Relaxed surfaces of Ba8HfTa3Ir4O24 (Pm-3m)

Miller indices refer to the conventional cell with roughly a = 8.1 Å. A slab's termination, or an adsorbate's site, needn't be the most stable one. Unless it was free, the lattice is the bulk crystal's, which may come from another functional.

A (100) slab (16 Ba, 2 Hf, 8 Ir, 48 O and 6 Ta atoms, net moment 5.6 μB), relaxed in r2SCAN with the first 40 atoms held:
80
Lattice="8.1313 0 0 0 8.1313 0 0 0 30.074" pbc="T T F"
Ir 0 0 11.966
O 2.069 0 11.966
Ta 4.066 0 11.966
O 6.062 0 11.966
O 4.066 1.989 11.966
O 0 2.069 11.966
Ta 0 4.066 11.966
O 1.989 4.066 11.966
Ir 4.066 4.066 11.966
O 6.143 4.066 11.966
O 0 6.062 11.966
O 4.066 6.143 11.966
O 0 0 13.98
O 4.066 0 13.962
Ba 2.025 2.025 14.006
Ba 6.106 2.025 14.006
O 0 4.066 13.962
O 4.066 4.066 14.043
Ba 2.025 6.106 14.006
Ba 6.106 6.106 14.006
Hf 0 0 16.031
O 2.051 0 16.031
Ir 4.066 0 16.031
O 6.08 0 16.031
O 0 2.051 16.031
O 4.066 2.069 16.031
Ir 0 4.066 16.031
O 2.069 4.066 16.031
Ta 4.066 4.066 16.031
O 6.062 4.066 16.031
O 0 6.08 16.031
O 4.066 6.062 16.031
O 4.066 4.066 18.02
O 0 0 18.083
O 4.066 0 18.1
Ba 2.025 2.025 18.056
Ba 6.106 2.025 18.056
O 0 4.066 18.1
Ba 2.025 6.106 18.056
Ba 6.106 6.106 18.056
O 2.092 0 7.823
Ir 4.066 0 7.799
O 6.039 0 7.823
O 0 2.092 7.823
Ir 0 4.066 7.799
O 0 6.039 7.823
Hf 0 0 7.899
O 4.066 2.088 7.86
O 2.088 4.066 7.86
O 6.043 4.066 7.86
O 4.066 6.043 7.86
Ta 4.066 4.066 7.993
O 0 0 9.858
Ba 2.03 2.03 9.865
Ba 6.101 2.03 9.865
O 4.066 4.066 9.881
Ba 2.03 6.101 9.865
Ba 6.101 6.101 9.865
O 4.066 0 10.023
O 0 4.066 10.023
Ta 4.066 0 20.13
O 4.066 1.992 20.144
Ta 0 4.066 20.13
O 1.992 4.066 20.144
Ir 4.066 4.066 20.145
O 6.139 4.066 20.144
O 4.066 6.139 20.144
Ir 0 0 20.161
O 2.07 0 20.15
O 6.061 0 20.15
O 0 2.07 20.15
O 0 6.061 20.15
Ba 2.034 2.034 22.047
Ba 6.098 2.034 22.047
Ba 2.034 6.098 22.047
Ba 6.098 6.098 22.047
O 4.066 0 22.097
O 0 4.066 22.097
O 0 0 22.233
O 4.066 4.066 22.209

A (100) slab (16 Ba, 2 Hf, 8 Ir, 48 O and 6 Ta atoms, net moment 0.5 μB), relaxed in r2SCAN with the first 40 atoms held:
80
Lattice="8.1313 0 0 0 8.1313 0 0 0 30.0658" pbc="T T F"
Hf 0 0 11.966
O 2.051 0 11.966
Ir 4.066 0 11.966
O 6.08 0 11.966
O 0 2.051 11.966
O 4.066 2.069 11.966
Ir 0 4.066 11.966
O 2.069 4.066 11.966
Ta 4.066 4.066 11.966
O 6.062 4.066 11.966
O 0 6.08 11.966
O 4.066 6.062 11.966
O 0 0 14.017
O 4.066 0 14.035
Ba 2.025 2.025 13.991
Ba 6.106 2.025 13.991
O 0 4.066 14.035
O 4.066 4.066 13.954
Ba 2.025 6.106 13.991
Ba 6.106 6.106 13.991
Ir 0 0 16.031
O 2.069 0 16.031
Ta 4.066 0 16.031
O 6.062 0 16.031
O 4.066 1.989 16.031
O 0 2.069 16.031
Ta 0 4.066 16.031
O 1.989 4.066 16.031
Ir 4.066 4.066 16.031
O 6.143 4.066 16.031
O 0 6.062 16.031
O 4.066 6.143 16.031
O 0 0 18.045
O 4.066 0 18.028
O 0 4.066 18.028
Ba 2.025 2.025 18.072
Ba 6.106 2.025 18.072
O 4.066 4.066 18.108
Ba 2.025 6.106 18.072
Ba 6.106 6.106 18.072
O 4.066 1.991 7.839
O 1.991 4.066 7.839
Ir 4.066 4.066 7.776
O 6.14 4.066 7.839
O 4.066 6.14 7.839
Ir 0 0 7.906
O 2.097 0 7.899
O 6.035 0 7.899
O 0 2.097 7.899
O 0 6.035 7.899
Ta 4.066 0 7.995
Ta 0 4.066 7.995
Ba 2.044 2.044 9.848
Ba 6.087 2.044 9.848
Ba 2.044 6.087 9.848
Ba 6.087 6.087 9.848
O 0 0 9.863
O 4.066 0 9.887
O 0 4.066 9.887
O 4.066 4.066 10.042
Hf 0 0 20.141
O 2.051 0 20.143
Ir 4.066 0 20.143
O 6.081 0 20.143
O 0 2.051 20.143
O 4.066 2.07 20.142
Ir 0 4.066 20.143
O 2.07 4.066 20.142
Ta 4.066 4.066 20.141
O 6.062 4.066 20.142
O 0 6.081 20.143
O 4.066 6.062 20.142
Ba 2.012 2.012 22.047
Ba 6.119 2.012 22.047
Ba 2.012 6.119 22.047
Ba 6.119 6.119 22.047
O 4.066 4.066 22.095
O 0 0 22.204
O 4.066 0 22.166
O 0 4.066 22.166

A (111) slab (24 Ba, 3 Hf, 12 Ir, 72 O and 9 Ta atoms, net moment 2.6 μB), relaxed in r2SCAN with the first 44 atoms held:
120
Lattice="11.4993 0 0 5.7497 9.9587 0 0 0 29.8838" pbc="T T F"
Ir 0 0 12.595
Ir 5.75 0 12.595
Ir 2.875 4.979 12.595
Ir 8.625 4.979 12.595
O 5.75 1.645 13.757
Ba 2.886 1.666 13.773
Ba 8.614 1.666 13.773
O 11.499 1.696 13.794
O 10.087 4.135 13.789
O 12.911 4.135 13.789
O 4.299 4.157 13.757
O 7.2 4.157 13.757
Ba 5.75 6.627 13.773
Ba 11.499 6.639 13.755
O 8.625 6.669 13.789
O 14.374 6.669 13.789
O 7.218 9.111 13.794
O 10.036 9.114 13.789
O 12.962 9.114 13.789
O 15.78 9.111 13.794
Hf 5.75 3.32 14.942
Ta 11.499 3.32 14.942
Ta 8.625 8.299 14.942
Ta 14.374 8.299 14.942
Ba 0 0 16.129
Ba 5.75 0.013 16.111
O 4.299 2.482 16.126
O 7.2 2.482 16.126
O 10.087 2.504 16.095
O 12.911 2.504 16.095
O 11.499 4.943 16.09
Ba 2.886 4.973 16.111
O 5.75 4.995 16.126
Ba 8.614 4.973 16.111
O 7.213 7.484 16.095
O 10.031 7.487 16.09
O 12.968 7.487 16.09
O 15.786 7.484 16.095
O 8.625 9.929 16.095
O 14.374 9.929 16.095
Ir 2.875 1.66 17.289
Ir 8.625 1.66 17.289
Ir 5.75 6.639 17.289
Ir 11.499 6.639 17.289
O 12.811 7.397 8.594
Ir 14.395 8.311 8.624
Ir 5.776 3.335 8.672
O 8.659 0.178 8.792
O 4.182 2.415 8.807
O 7.37 2.442 8.764
Ba 8.919 5.15 8.783
O 5.8 5.161 8.764
O 4.483 7.41 8.792
Ba 0.209 0.121 8.887
Ba 14.024 4.794 8.9
Ba 11.163 9.748 8.9
O 11.509 4.982 9.122
O 10.069 7.476 9.122
O 2.864 0.085 9.207
O 1.506 2.437 9.207
O 10.019 2.432 9.202
O 7.116 7.46 9.202
Ta 8.7 1.711 10.243
Hf 11.461 6.617 10.193
Ta 5.831 6.679 10.243
Ta 2.807 1.621 10.269
O 7.164 0.828 11.33
Ba 11.495 3.362 11.307
O 4.299 5.791 11.33
Ba 8.659 8.274 11.307
O 10.006 0.79 11.38
O 4.353 0.858 11.408
O 2.919 3.341 11.408
O 8.57 3.299 11.383
O 7.142 5.772 11.383
O 10.054 5.805 11.439
O 13.021 5.826 11.399
O 5.687 8.271 11.38
O 11.556 8.363 11.399
O 1.46 0.843 11.453
Ba 5.733 3.31 11.631
Ba 14.359 8.29 11.608
Ba 11.51 3.329 18.277
Ba 8.638 8.303 18.277
O 7.178 0.816 18.435
O 4.295 5.808 18.435
O 4.282 0.81 18.469
O 10.084 0.904 18.524
O 2.843 3.303 18.469
Ba 5.753 3.322 18.544
O 8.677 3.349 18.485
O 7.238 5.84 18.485
O 12.904 5.771 18.476
O 5.825 8.281 18.524
O 11.45 8.29 18.476
O 1.512 0.873 18.583
O 10.088 5.824 18.583
Ba 14.407 8.318 18.569
Ta 5.818 0.043 19.62
Ta 8.524 4.921 19.649
Ta 2.946 5.017 19.62
Hf 17.191 9.925 19.732
O 5.753 1.581 20.676
O 4.245 4.192 20.676
O 7.222 4.17 20.673
O 14.339 6.549 20.681
O 12.842 9.143 20.681
O 15.781 9.111 20.751
Ba 3.175 1.833 20.904
Ba 11.758 6.788 20.858
Ba 8.47 1.415 21.053
O 9.884 4.201 21.09
O 13.071 4.205 21.053
O 8.58 6.459 21.09
Ba 5.46 6.628 21.053
O 10.177 9.217 21.053
O 11.439 1.491 21.343
Ir 11.473 3.307 21.264
Ir 8.601 8.283 21.264
O 7.011 9.161 21.343

A (110) slab (16 Ba, 2 Hf, 8 Ir, 48 O and 6 Ta atoms, net moment 12 μB), relaxed in r2SCAN with the first 32 atoms held:
80
Lattice="8.1313 0 0 0 11.4993 0 0 0 27.2993" pbc="T T F"
Ta 0 0 12.199
O 1.989 0 12.199
Ir 4.066 0 12.199
O 6.143 0 12.199
Ba 2.025 2.886 12.199
Ba 6.106 2.886 12.199
Hf 0 5.75 12.199
O 2.051 5.75 12.199
Ir 4.066 5.75 12.199
O 6.08 5.75 12.199
Ba 2.025 8.614 12.199
Ba 6.106 8.614 12.199
O 0 1.412 13.611
O 0 4.299 13.65
O 0 7.2 13.65
O 0 10.087 13.611
O 4.066 1.469 13.668
O 4.066 4.287 13.662
O 4.066 7.213 13.662
O 4.066 10.031 13.668
Ba 2.025 0 15.085
Ba 6.106 0 15.085
Ir 0 2.875 15.074
O 2.069 2.875 15.074
Ta 4.066 2.875 15.074
O 6.062 2.875 15.074
Ba 2.025 5.75 15.063
Ba 6.106 5.75 15.063
Ir 0 8.625 15.074
O 2.069 8.625 15.074
Ta 4.066 8.625 15.074
O 6.062 8.625 15.074
O 4.066 7.2 7.997
O 4.066 4.267 8.112
O 0 9.945 8.082
O 4.066 10.05 8.079
O 4.066 1.426 8.153
Ba 2.108 11.413 8.995
Ba 6.023 11.413 8.995
Ba 2.191 5.785 9.098
Ba 5.94 5.785 9.098
Ta 4.066 8.587 9.175
Ta 4.066 2.86 9.274
Ir 0 8.627 9.34
O 2.045 8.591 9.433
O 6.087 8.591 9.433
O 2.01 2.876 9.573
O 6.122 2.876 9.573
Ir 0 2.884 9.754
O 0 4.707 10.264
O 0 1.1 10.465
O 0 7.246 10.733
O 4.066 4.32 10.85
O 4.066 7.165 10.775
O 4.066 1.443 10.912
O 0 10.04 10.943
O 4.066 10.099 10.853
O 4.066 1.397 16.361
O 0 7.146 16.389
O 4.066 10.067 16.384
O 0 1.428 16.496
O 0 4.275 16.518
O 0 9.965 16.649
O 4.066 7.525 16.807
O 4.066 3.917 16.874
Ir 4.066 5.715 17.531
O 2.035 5.777 17.721
O 6.096 5.777 17.721
Hf 0 0.168 17.964
Ta 0 5.81 18.007
Ba 1.96 8.624 17.957
Ba 6.171 8.624 17.957
Ir 4.066 11.436 18.025
O 2.075 11.414 18.064
O 6.056 11.414 18.064
Ba 1.882 2.936 18.258
Ba 6.249 2.936 18.258
O 0 7.362 19.063
O 0 4.454 19.245
O 0 1.483 19.325

A (210) slab (24 Ba, 3 Hf, 12 Ir, 72 O and 9 Ta atoms, net moment 10.5 μB), relaxed in r2SCAN with the first 60 atoms held:
120
Lattice="8.1313 0 0 0 18.1821 0 0 0 27.5663" pbc="T T F"
Ba 2.025 2.731 11.506
Ba 6.106 2.731 11.506
O 4.066 7.233 11.536
O 0 7.305 11.5
Ba 2.025 11.829 11.52
Ba 6.106 11.829 11.52
O 0 16.381 11.508
O 4.066 16.396 11.5
O 4.066 0.889 12.386
Ir 0 5.455 12.426
O 2.069 5.455 12.426
Ta 4.066 5.455 12.426
O 6.062 5.455 12.426
O 0 9.984 12.393
Hf 0 14.546 12.426
O 2.051 14.546 12.426
Ir 4.066 14.546 12.426
O 6.08 14.546 12.426
O 0 0.925 12.458
O 4.066 10.02 12.465
O 4.066 3.676 13.315
Ba 2.025 8.179 13.345
Ba 6.106 8.179 13.345
O 0 12.711 13.343
Ba 2.025 17.263 13.331
Ba 6.106 17.263 13.331
O 0 3.604 13.351
O 4.066 12.695 13.351
Ta 0 1.818 14.244
O 1.989 1.818 14.244
Ir 4.066 1.818 14.244
O 6.143 1.818 14.244
O 4.066 6.348 14.212
O 0 6.355 14.227
Ir 0 10.909 14.244
O 2.069 10.909 14.244
Ta 4.066 10.909 14.244
O 6.062 10.909 14.244
O 0 15.463 14.261
O 4.066 15.471 14.276
O 0 0.032 15.137
O 0 9.108 15.145
O 4.066 9.123 15.137
Ba 2.025 13.64 15.143
Ba 6.106 13.64 15.143
Ba 2.025 4.556 15.156
Ba 6.106 4.556 15.156
O 4.066 18.142 15.173
O 0 2.711 16.03
O 4.066 11.799 16.022
O 4.066 2.747 16.102
Hf 0 7.273 16.062
O 2.051 7.273 16.062
Ir 4.066 7.273 16.062
O 6.08 7.273 16.062
O 0 11.834 16.094
Ir 0 16.364 16.062
O 2.069 16.364 16.062
Ta 4.066 16.364 16.062
O 6.062 16.364 16.062
O 4.066 14.17 7.912
O 1.971 3.813 8.644
O 6.16 3.813 8.644
Ir 4.066 3.769 8.804
Hf 0 3.46 8.906
O 0 7.814 8.947
O 4.066 17.231 8.905
O 2.04 12.603 9.024
O 6.092 12.603 9.024
Ta 4.066 12.695 8.975
Ir 0 12.482 9.17
O 0 10.584 9.263
Ba 2.167 15.546 9.502
Ba 5.964 15.546 9.502
O 0 1.743 9.686
Ba 2.039 6.398 9.691
Ba 6.092 6.398 9.691
O 4.066 10.791 9.653
O 4.066 1.843 9.796
O 0 14.065 10.245
Ta 4.066 0.059 10.445
Ta 0 8.986 10.388
O 0 4.595 10.499
Ir 4.066 9.062 10.506
O 4.066 4.621 10.599
O 2.02 9.016 10.577
O 6.111 9.016 10.577
O 4.066 13.608 10.618
Ir 0 18.124 10.566
O 2.018 18.145 10.602
O 6.113 18.145 10.602
O 4.066 5.5 16.851
O 0 14.557 16.859
O 4.066 14.583 16.889
O 0 5.411 17.054
Ba 1.957 9.98 17.108
Ba 6.175 9.98 17.108
Ba 2.061 0.931 17.198
Ba 6.071 0.931 17.198
O 2.044 3.765 17.846
O 6.088 3.765 17.846
O 4.066 8.126 17.824
O 4.066 17.117 17.838
Ir 0 3.659 17.946
O 0 8.04 17.922
Ir 4.066 12.708 17.947
O 2.062 12.765 17.909
O 6.069 12.765 17.909
O 0 17.143 17.855
Ta 0 12.673 18.047
Ta 4.066 3.626 18.059
Ba 2.103 6.392 18.68
Ba 6.029 6.392 18.68
O 0 11.002 18.744
Ba 1.964 15.425 18.659
Ba 6.167 15.425 18.659
O 0 2.045 18.765
O 4.066 1.951 18.758
O 4.066 4.871 19.468
O 0 13.905 19.463
